Relaxed structures from a DFT study of a Si dangling bond (backed by two C and one N) near the interface of nitrided SiO2 on 4H-SiC(11-20)

They can include metastable forms and reference structures, such as a clean host or a free molecule. Learned potentials proposed many of the starting structures, and made any amorphous part.

A periodic cell (C68H3N12O60Si107, charge +1), relaxed in HSE06:
250
Lattice="10.6618 0 0 0 10.0772 0 0.2082 1.0451 27.3764" pbc="T T T"
Si 2.631 0.168 0.613
C 2.721 2.129 0.581
Si 8.011 0.403 0.739
Si 0.949 2.881 0.653
Si 9.951 5.387 0.692
Si 6.197 7.815 0.726
C 6.3 9.689 0.719
Si 6.261 2.852 0.801
Si 4.589 5.282 0.796
Si 0.937 7.842 0.786
N 7.845 2.149 0.933
N 0.872 4.641 0.872
N 6.208 4.601 0.919
N 4.628 7.032 0.929
N 10.014 7.134 0.92
N 1.005 9.603 0.873
C 0.038 2.126 2.147
C 8.932 4.667 2.135
C 3.617 9.656 2.142
Si 0.073 0.237 2.183
Si 5.373 0.262 2.211
Si 3.579 2.742 2.212
Si 8.909 2.776 2.187
C 3.579 4.639 2.235
Si 1.816 5.272 2.214
Si 7.163 5.283 2.209
C 1.876 7.152 2.234
C 7.207 7.169 2.166
Si 3.647 7.75 2.219
Si 8.981 7.797 2.191
C 8.961 9.699 2.168
C 5.342 2.143 2.262
Si 2.717 0.216 3.716
Si 8.067 0.247 3.738
C 2.689 2.115 3.738
Si 0.916 2.75 3.728
Si 9.82 5.282 3.729
Si 6.298 7.796 3.737
C 6.286 9.689 3.739
C 8.06 2.149 3.763
Si 6.269 2.766 3.769
C 0.932 4.643 3.759
C 6.283 4.659 3.771
Si 4.493 5.273 3.767
C 4.519 7.173 3.778
C 9.831 7.182 3.761
Si 0.957 7.792 3.759
C 0.937 9.685 3.752
Si 0.058 0.239 5.285
Si 5.392 0.238 5.273
C 0.047 2.132 5.284
C 5.378 2.133 5.297
Si 3.597 2.749 5.275
Si 8.937 2.761 5.291
C 3.602 4.639 5.297
C 8.937 4.65 5.28
Si 1.826 5.272 5.285
Si 7.164 5.283 5.292
C 1.842 7.169 5.295
C 7.176 7.176 5.283
Si 3.62 7.796 5.292
Si 8.949 7.799 5.287
C 3.613 9.685 5.272
C 8.944 9.688 5.285
C 2.714 2.132 6.825
C 8.044 2.135 6.834
Si 0.94 2.756 6.813
Si 6.268 2.761 6.82
C 0.94 4.644 6.827
C 6.273 4.649 6.831
Si 4.496 5.277 6.822
Si 9.831 5.28 6.811
C 4.505 7.172 6.833
C 9.837 7.173 6.825
Si 0.951 7.796 6.818
Si 6.279 7.798 6.809
C 0.946 9.685 6.832
C 6.277 9.686 6.817
Si 2.721 10.316 6.811
Si 8.052 10.318 6.814
Si 1.832 5.279 8.35
C 7.172 7.174 8.347
Si 8.947 7.797 8.347
Si 5.386 10.319 8.342
C 5.378 2.136 8.356
C 10.712 2.132 8.361
Si 3.603 2.759 8.357
Si 8.939 2.759 8.354
C 3.606 4.647 8.362
C 8.938 4.646 8.358
Si 7.164 5.282 8.352
C 1.841 7.172 8.355
Si 3.615 7.799 8.358
C 3.61 9.688 8.36
C 8.944 9.686 8.359
Si 10.72 10.315 8.365
C 2.712 2.134 9.911
C 8.037 2.13 9.905
Si 0.939 2.755 9.886
Si 6.26 2.765 9.879
C 0.939 4.643 9.893
C 6.274 4.651 9.895
Si 4.499 5.283 9.884
Si 9.828 5.279 9.88
C 4.512 7.178 9.901
C 9.842 7.171 9.886
Si 0.958 7.795 9.88
Si 6.286 7.8 9.872
C 0.948 9.685 9.921
C 6.278 9.688 9.878
Si 2.725 10.315 9.899
Si 8.054 10.311 9.887
C 5.382 2.147 11.415
C 10.707 2.127 11.44
Si 3.595 2.766 11.441
Si 8.936 2.754 11.407
C 8.924 4.64 11.439
C 3.619 4.657 11.426
Si 1.84 5.274 11.409
Si 7.145 5.289 11.423
C 1.851 7.177 11.408
C 7.181 7.182 11.407
Si 3.634 7.8 11.437
Si 8.964 7.797 11.408
C 8.944 9.691 11.436
Si 5.398 10.321 11.402
C 3.612 9.697 11.45
Si 10.722 10.301 11.465
Si 9.861 5.302 12.918
C 9.891 7.172 12.949
C 6.296 9.694 12.945
C 2.676 2.143 13.034
C 7.993 2.109 13.04
Si 0.93 2.734 12.971
Si 6.218 2.779 12.966
C 0.933 4.628 12.964
C 6.262 4.661 13.005
Si 4.474 5.294 12.98
C 4.555 7.174 13.005
Si 1.006 7.789 12.96
Si 6.318 7.795 12.957
Si 2.714 10.334 12.995
Si 8.073 10.267 12.997
C 0.95 9.682 13.075
N 5.22 2.144 14.246
Si 9.102 2.878 14.231
N 2.019 7.108 14.224
N 10.555 2.01 14.322
N 3.49 4.628 14.293
N 7.326 7.131 14.255
N 9.009 9.569 14.34
Si 1.891 5.379 14.397
Si 8.933 7.804 14.425
Si 5.351 10.457 14.367
Si 3.644 2.88 14.469
Si 7.21 5.387 14.456
Si 3.595 7.825 14.47
C 3.654 9.69 14.472
C 8.987 4.665 14.554
Si 10.595 10.302 14.56
H 3.147 10.044 15.379
O 6.36 10.138 15.574
O 0.921 5.151 15.705
O 9.638 7.094 15.728
O 6.468 4.934 15.808
Si 10 5.503 15.932
O 4.178 7.325 15.894
O 3.142 2.533 15.988
O 0.437 9.925 16.076
O 4.155 4.681 17.108
Si 5.73 5.059 17.23
Si 6.386 10.028 17.161
Si 3.336 3.324 17.414
O 9.55 5.052 17.405
Si 4.626 7.607 17.421
O 5.119 9.135 17.592
O 7.754 9.341 17.598
O 6.417 1.436 17.742
O 5.829 6.577 17.748
Si 0.531 9.983 17.725
O 0.405 1.455 18.118
O 1.905 3.575 18.082
O 6.405 4.009 18.24
O 1.944 9.427 18.267
O 3.414 7.342 18.445
O 4.229 2.505 18.492
O 10.061 9.164 18.548
Si 5.834 2.572 18.707
Si 0.948 2.667 19.024
Si 9.872 5.024 18.998
Si 8.515 9.287 19.018
O 0.431 6.038 19.32
Si 2.739 8.502 19.345
O 10.314 3.534 19.428
O 7.89 8.021 19.792
O 8.61 5.497 19.894
O 8.257 10.592 19.945
O 3.945 9.293 20.061
O 6.309 2.33 20.207
O 1.802 2.169 20.29
O 1.78 7.898 20.496
Si 0.654 6.78 20.75
Si 8.426 6.864 20.771
Si 7.201 1.212 20.968
O 9.894 7.398 21.225
O 6.136 10.158 21.447
Si 4.556 9.776 21.475
O 3.734 1.034 21.819
Si 2.347 1.835 21.762
O 1.024 5.705 21.903
O 7.458 6.623 22.026
O 8.045 1.976 22.116
O 1.176 0.974 22.483
O 4.308 8.591 22.54
O 2.664 3.16 22.637
O 9.677 4.117 22.662
O 7 4.227 22.944
Si 8.318 3.283 23.047
Si 0.178 5.153 23.176
Si 6.838 5.803 23.296
O 5.304 6.317 23.557
Si 4.936 7.89 23.849
O 10.186 6.365 23.99
O 6.388 8.536 24.073
Si 1.018 10.849 24.08
Si 2.324 3.392 24.202
O 1.212 4.543 24.243
O 10.131 10.733 24.448
O 1.896 9.593 24.541
O 8.566 2.783 24.57
O 7.695 5.991 24.665
O 1.65 2.063 24.823
O 7.558 10.52 25.032
O 3.6 3.746 25.108
Si 9.099 6.663 25.125
O 3.997 8.233 25.134
O 8.883 8.259 25.062
Si 8.886 1.336 25.203
Si 7.429 8.933 25.212
Si 2.842 9.177 25.779
Si 4.043 3.993 26.636
O 9.537 6.131 26.591
O 6.906 8.403 26.639
O 3.385 10.49 26.631
O 9.159 1.331 26.79
H 0.415 3.617 26.796
O 1.888 8.373 26.81
O 5.592 3.472 26.852
O 4.113 5.617 26.868
H 5.97 11.079 27.204

A periodic cell (C68H3N12O60Si107, net moment 1 μB), relaxed in HSE06:
250
Lattice="10.6618 0 0 0 10.0772 0 0.2082 1.0451 27.3764" pbc="T T T"
Si 2.632 0.168 0.616
C 2.722 2.129 0.582
Si 8.012 0.403 0.742
Si 0.949 2.881 0.656
Si 9.951 5.386 0.695
Si 6.198 7.814 0.729
C 6.301 9.688 0.719
Si 6.261 2.851 0.803
Si 4.59 5.282 0.799
Si 0.938 7.841 0.787
N 7.845 2.15 0.93
N 0.873 4.641 0.87
N 6.21 4.601 0.918
N 4.629 7.033 0.927
N 10.015 7.134 0.918
N 1.006 9.603 0.87
C 0.038 2.126 2.146
C 8.933 4.666 2.135
C 3.618 9.656 2.14
Si 0.075 0.237 2.185
Si 5.375 0.261 2.214
Si 3.579 2.742 2.216
Si 8.909 2.775 2.19
C 3.58 4.639 2.235
Si 1.817 5.271 2.217
Si 7.164 5.282 2.212
C 1.878 7.151 2.232
C 7.208 7.169 2.165
Si 3.648 7.749 2.222
Si 8.982 7.796 2.194
C 8.963 9.699 2.167
C 5.343 2.143 2.261
Si 2.718 0.216 3.719
Si 8.068 0.246 3.741
C 2.69 2.115 3.737
Si 0.916 2.749 3.731
Si 9.821 5.281 3.733
Si 6.3 7.796 3.741
C 6.287 9.688 3.738
C 8.061 2.149 3.76
Si 6.27 2.765 3.773
C 0.933 4.642 3.758
C 6.284 4.658 3.769
Si 4.494 5.272 3.772
C 4.52 7.172 3.777
C 9.832 7.182 3.759
Si 0.958 7.792 3.762
C 0.938 9.684 3.75
Si 0.059 0.238 5.289
Si 5.393 0.237 5.277
C 0.047 2.131 5.281
C 5.378 2.132 5.294
Si 3.598 2.748 5.28
Si 8.937 2.76 5.295
C 3.603 4.638 5.296
C 8.938 4.649 5.278
Si 1.827 5.271 5.29
Si 7.165 5.282 5.296
C 1.843 7.168 5.293
C 7.177 7.175 5.281
Si 3.621 7.795 5.296
Si 8.95 7.798 5.291
C 3.614 9.684 5.269
C 8.945 9.687 5.282
C 2.714 2.131 6.822
C 8.046 2.135 6.829
Si 0.939 2.755 6.819
Si 6.269 2.759 6.825
C 0.941 4.643 6.825
C 6.274 4.648 6.829
Si 4.497 5.275 6.827
Si 9.831 5.279 6.818
C 4.506 7.171 6.83
C 9.838 7.172 6.822
Si 0.952 7.795 6.822
Si 6.281 7.797 6.814
C 0.947 9.684 6.829
C 6.277 9.685 6.814
Si 2.721 10.315 6.816
Si 8.054 10.318 6.819
C 7.174 7.173 8.344
Si 5.387 10.318 8.347
C 5.378 2.135 8.353
C 10.712 2.131 8.356
Si 3.603 2.757 8.363
Si 8.936 2.756 8.364
C 3.606 4.646 8.36
C 8.939 4.645 8.355
Si 1.831 5.276 8.357
Si 7.165 5.28 8.358
C 1.842 7.17 8.351
Si 3.616 7.797 8.362
Si 8.948 7.795 8.352
C 3.61 9.687 8.356
C 8.945 9.685 8.355
Si 10.72 10.315 8.369
C 2.71 2.132 9.907
C 8.042 2.133 9.901
Si 0.932 2.751 9.896
Si 6.266 2.761 9.883
C 0.939 4.64 9.89
C 6.274 4.649 9.891
Si 4.5 5.279 9.89
Si 9.825 5.272 9.892
C 4.513 7.176 9.897
C 9.843 7.167 9.88
Si 0.958 7.792 9.883
Si 6.289 7.799 9.877
C 0.948 9.682 9.917
C 6.28 9.687 9.874
Si 2.724 10.314 9.902
Si 8.057 10.317 9.892
C 5.381 2.145 11.411
C 10.702 2.126 11.431
Si 3.593 2.762 11.446
C 8.924 4.638 11.436
C 3.62 4.655 11.424
Si 1.835 5.266 11.417
Si 7.152 5.284 11.427
C 1.854 7.172 11.401
C 7.182 7.18 11.402
Si 3.634 7.797 11.439
Si 8.968 7.797 11.412
C 3.613 9.694 11.445
C 8.943 9.689 11.43
Si 5.4 10.322 11.403
Si 8.921 2.744 11.451
Si 10.719 10.306 11.468
Si 9.846 5.281 12.942
C 9.895 7.168 12.936
C 6.296 9.69 12.939
C 2.667 2.143 13.024
C 8.014 2.119 13.019
Si 0.892 2.72 12.993
Si 6.248 2.768 12.964
C 0.93 4.622 12.96
C 6.267 4.658 13.003
Si 4.481 5.288 12.982
C 4.558 7.17 13.002
Si 1.001 7.787 12.954
Si 6.323 7.795 12.957
Si 2.708 10.336 12.989
Si 8.073 10.294 12.995
C 0.953 9.675 13.067
N 5.22 2.14 14.235
N 2.019 7.103 14.214
N 7.331 7.136 14.249
N 10.575 1.997 14.301
N 3.489 4.624 14.291
N 9.013 9.574 14.329
Si 1.883 5.372 14.388
Si 7.242 5.382 14.447
Si 8.941 7.813 14.41
Si 5.348 10.456 14.355
Si 8.993 2.766 14.512
Si 3.643 2.874 14.452
C 8.999 4.675 14.532
Si 3.59 7.822 14.461
C 3.652 9.687 14.463
Si 10.597 10.327 14.552
H 3.144 10.043 15.368
O 6.342 10.121 15.573
O 0.918 5.161 15.703
O 9.647 7.114 15.721
O 6.46 4.949 15.791
Si 9.984 5.508 15.898
O 4.168 7.329 15.895
O 3.15 2.529 15.982
O 0.436 9.912 16.075
O 4.154 4.685 17.107
Si 5.733 5.059 17.21
Si 6.382 10.022 17.154
Si 3.338 3.326 17.398
O 9.551 5.081 17.396
Si 4.625 7.602 17.416
O 5.12 9.127 17.606
O 7.749 9.335 17.598
Si 0.527 9.978 17.71
O 6.407 1.419 17.76
O 5.827 6.572 17.75
O 0.41 1.447 18.128
O 1.908 3.576 18.075
O 6.405 4.008 18.227
O 1.938 9.421 18.269
O 4.225 2.513 18.49
O 3.419 7.338 18.454
O 10.061 9.167 18.555
Si 5.831 2.576 18.695
Si 0.947 2.672 19.01
Si 9.875 5.033 18.975
Si 8.514 9.293 19.011
O 0.438 6.04 19.322
Si 2.737 8.501 19.339
O 10.315 3.544 19.417
O 7.894 8.033 19.803
O 8.619 5.503 19.891
O 8.254 10.598 19.944
O 3.935 9.303 20.063
O 6.306 2.345 20.204
O 1.797 2.188 20.291
O 1.787 7.897 20.503
Si 0.659 6.78 20.747
Si 8.434 6.867 20.765
Si 7.196 1.223 20.955
O 9.901 7.396 21.233
O 6.131 10.171 21.445
Si 4.552 9.787 21.469
O 3.728 1.041 21.824
Si 2.343 1.846 21.756
O 1.029 5.708 21.907
O 7.466 6.624 22.025
O 8.041 1.982 22.112
O 1.173 0.985 22.484
O 4.311 8.602 22.539
O 2.663 3.166 22.641
O 9.676 4.122 22.664
O 6.999 4.231 22.948
Si 8.316 3.285 23.042
Si 0.179 5.158 23.175
Si 6.841 5.81 23.292
O 5.308 6.324 23.553
Si 4.938 7.898 23.844
O 10.187 6.368 23.992
O 6.391 8.54 24.073
Si 1.019 10.855 24.078
Si 2.322 3.396 24.204
O 1.208 4.544 24.246
O 10.132 10.736 24.449
O 1.897 9.597 24.539
O 8.566 2.784 24.567
O 7.695 5.997 24.665
O 1.65 2.066 24.825
O 7.559 10.522 25.032
O 3.599 3.75 25.11
Si 9.1 6.665 25.127
O 3.998 8.237 25.13
O 8.884 8.262 25.064
Si 8.887 1.339 25.203
Si 7.43 8.935 25.214
Si 2.843 9.181 25.778
Si 4.043 3.994 26.64
O 9.537 6.132 26.592
O 6.906 8.405 26.639
O 3.386 10.493 26.628
O 9.159 1.334 26.788
H 0.418 3.618 26.796
O 1.887 8.375 26.807
O 5.592 3.474 26.851
O 4.114 5.618 26.868
H 5.971 11.079 27.205

A periodic cell (C68H3N12O60Si107, charge -1), relaxed in HSE06:
250
Lattice="10.6618 0 0 0 10.0772 0 0.2082 1.0451 27.3764" pbc="T T T"
Si 2.633 0.168 0.617
C 2.722 2.129 0.581
Si 8.013 0.404 0.742
Si 0.948 2.881 0.658
Si 9.951 5.386 0.697
Si 6.199 7.814 0.73
C 6.303 9.688 0.717
Si 6.261 2.851 0.804
Si 4.59 5.282 0.801
Si 0.94 7.841 0.787
N 7.846 2.15 0.927
N 0.874 4.641 0.868
N 6.211 4.601 0.916
N 4.63 7.033 0.925
N 10.016 7.134 0.915
N 1.006 9.603 0.868
C 0.038 2.125 2.144
C 8.934 4.665 2.133
C 3.62 9.655 2.138
Si 0.076 0.236 2.187
Si 5.376 0.26 2.216
Si 3.58 2.741 2.219
Si 8.909 2.774 2.191
C 3.581 4.638 2.234
Si 1.817 5.27 2.219
Si 7.164 5.281 2.215
C 1.879 7.15 2.229
C 7.209 7.168 2.163
Si 3.65 7.748 2.224
Si 8.984 7.795 2.195
C 8.963 9.698 2.164
C 5.343 2.142 2.259
Si 2.719 0.215 3.723
Si 8.069 0.246 3.744
C 2.69 2.114 3.736
Si 0.916 2.748 3.735
Si 9.822 5.28 3.737
Si 6.301 7.795 3.744
C 0.939 9.684 3.748
C 6.287 9.688 3.736
C 8.062 2.148 3.758
Si 6.27 2.764 3.776
C 0.934 4.642 3.757
C 6.285 4.658 3.768
Si 4.495 5.271 3.776
C 4.521 7.172 3.775
C 9.833 7.181 3.757
Si 0.96 7.79 3.765
Si 0.06 0.236 5.293
Si 5.394 0.236 5.282
C 0.048 2.13 5.279
C 5.379 2.131 5.293
Si 3.598 2.747 5.285
Si 8.937 2.758 5.299
C 3.604 4.637 5.295
C 8.939 4.648 5.277
Si 1.827 5.27 5.295
Si 7.165 5.28 5.301
C 1.845 7.167 5.291
C 7.178 7.174 5.279
Si 3.622 7.793 5.301
Si 8.952 7.797 5.294
C 3.615 9.682 5.268
C 8.946 9.686 5.28
C 2.715 2.129 6.821
C 8.046 2.134 6.826
Si 0.939 2.753 6.824
Si 6.27 2.757 6.831
C 0.942 4.642 6.824
C 6.275 4.646 6.827
Si 4.498 5.273 6.834
Si 9.831 5.277 6.824
C 4.507 7.169 6.829
C 9.839 7.171 6.819
Si 0.953 7.793 6.827
Si 6.283 7.796 6.82
C 0.948 9.682 6.826
C 6.278 9.684 6.812
Si 2.722 10.313 6.821
Si 8.055 10.317 6.824
C 1.843 7.168 8.348
C 7.175 7.171 8.341
C 5.379 2.133 8.351
C 10.712 2.128 8.352
Si 3.604 2.754 8.37
Si 8.935 2.753 8.372
C 3.607 4.644 8.359
C 8.94 4.643 8.353
Si 1.831 5.273 8.364
Si 7.167 5.277 8.365
Si 3.617 7.795 8.368
Si 8.95 7.794 8.358
C 3.611 9.684 8.354
C 8.945 9.683 8.353
Si 5.388 10.318 8.353
Si 10.72 10.313 8.375
C 2.709 2.13 9.904
C 8.046 2.134 9.897
Si 0.928 2.747 9.905
Si 6.271 2.757 9.891
C 0.939 4.637 9.888
C 6.274 4.647 9.889
Si 4.502 5.276 9.897
Si 9.823 5.267 9.904
C 4.516 7.173 9.895
C 9.844 7.164 9.876
Si 0.957 7.79 9.888
Si 6.291 7.798 9.883
C 0.948 9.679 9.914
C 6.281 9.685 9.871
Si 2.722 10.312 9.907
Si 8.059 10.32 9.899
C 5.379 2.144 11.409
C 10.7 2.123 11.425
C 8.924 4.634 11.434
C 3.62 4.652 11.423
Si 1.832 5.259 11.426
Si 7.156 5.278 11.434
C 1.858 7.167 11.396
C 7.183 7.177 11.399
Si 3.635 7.793 11.443
Si 8.972 7.797 11.416
C 3.615 9.69 11.441
C 8.942 9.685 11.426
Si 5.402 10.323 11.408
Si 8.911 2.736 11.486
Si 3.594 2.758 11.452
Si 10.716 10.307 11.476
C 9.9 7.163 12.924
C 6.296 9.685 12.936
C 2.663 2.142 13.015
C 8.022 2.117 13.017
Si 0.867 2.708 13.012
Si 6.277 2.757 12.969
C 0.928 4.616 12.957
C 6.27 4.654 13.001
Si 4.488 5.281 12.986
Si 9.835 5.265 12.961
C 4.56 7.166 13.001
Si 0.997 7.785 12.95
Si 6.328 7.795 12.961
Si 2.7 10.337 12.987
Si 8.074 10.314 13
C 0.954 9.668 13.062
N 5.219 2.133 14.228
N 2.021 7.098 14.206
N 7.333 7.141 14.245
N 10.596 1.985 14.296
N 3.489 4.619 14.29
N 9.017 9.568 14.315
Si 5.346 10.454 14.347
Si 3.643 2.867 14.44
Si 1.876 5.364 14.384
Si 7.269 5.377 14.441
Si 8.948 7.816 14.399
C 9.001 4.684 14.527
Si 3.586 7.819 14.456
C 3.648 9.683 14.456
Si 10.591 10.348 14.551
Si 8.911 2.669 14.777
H 3.138 10.039 15.36
O 6.319 10.096 15.574
O 0.917 5.168 15.704
O 9.661 7.135 15.716
O 6.441 4.969 15.773
Si 9.971 5.516 15.871
O 4.157 7.331 15.899
O 3.157 2.525 15.979
O 0.434 9.897 16.077
O 4.151 4.69 17.106
Si 6.378 10.014 17.149
Si 5.734 5.059 17.192
Si 3.337 3.329 17.386
O 9.551 5.119 17.391
Si 4.625 7.596 17.415
O 5.12 9.116 17.622
O 7.743 9.324 17.6
Si 0.52 9.974 17.697
O 6.387 1.394 17.787
O 5.823 6.566 17.756
O 0.42 1.436 18.143
O 1.907 3.581 18.067
O 6.403 4.007 18.212
O 1.93 9.41 18.268
O 4.218 2.524 18.493
O 3.424 7.331 18.466
O 10.06 9.169 18.565
Si 5.826 2.58 18.684
Si 0.944 2.679 18.996
Si 9.875 5.042 18.957
Si 8.512 9.3 19.004
O 0.444 6.04 19.328
Si 2.734 8.499 19.333
O 10.314 3.553 19.406
O 7.898 8.047 19.819
O 8.627 5.51 19.893
O 8.251 10.605 19.942
O 3.923 9.314 20.063
O 6.303 2.365 20.202
O 1.791 2.212 20.294
O 1.793 7.897 20.512
Si 0.664 6.781 20.747
Si 8.442 6.872 20.762
Si 7.191 1.236 20.94
O 9.907 7.394 21.243
O 6.124 10.187 21.441
Si 4.548 9.799 21.459
Si 2.339 1.859 21.749
O 3.722 1.05 21.828
O 1.036 5.712 21.915
O 7.474 6.627 22.027
O 8.036 1.987 22.108
O 1.17 0.997 22.483
O 4.313 8.614 22.536
O 2.661 3.173 22.644
O 9.675 4.126 22.666
Si 8.314 3.287 23.036
O 6.997 4.236 22.953
Si 0.179 5.162 23.173
Si 6.844 5.816 23.288
O 5.309 6.332 23.548
Si 4.939 7.906 23.837
O 10.187 6.37 23.996
O 6.392 8.545 24.072
Si 1.019 10.86 24.074
Si 2.32 3.4 24.205
O 1.202 4.545 24.251
O 10.133 10.739 24.449
O 1.897 9.602 24.535
O 8.565 2.786 24.563
O 7.693 6.003 24.666
O 1.65 2.069 24.828
O 7.56 10.525 25.03
O 3.596 3.754 25.112
Si 9.099 6.667 25.128
O 3.998 8.242 25.125
O 8.885 8.265 25.065
Si 8.887 1.343 25.201
Si 7.43 8.938 25.214
Si 2.842 9.184 25.775
Si 4.042 3.995 26.642
O 9.536 6.133 26.592
O 6.905 8.407 26.637
O 3.386 10.496 26.625
O 9.158 1.337 26.786
O 5.592 3.475 26.85
H 0.42 3.619 26.796
O 1.887 8.378 26.802
O 4.115 5.62 26.867
H 5.972 11.078 27.204
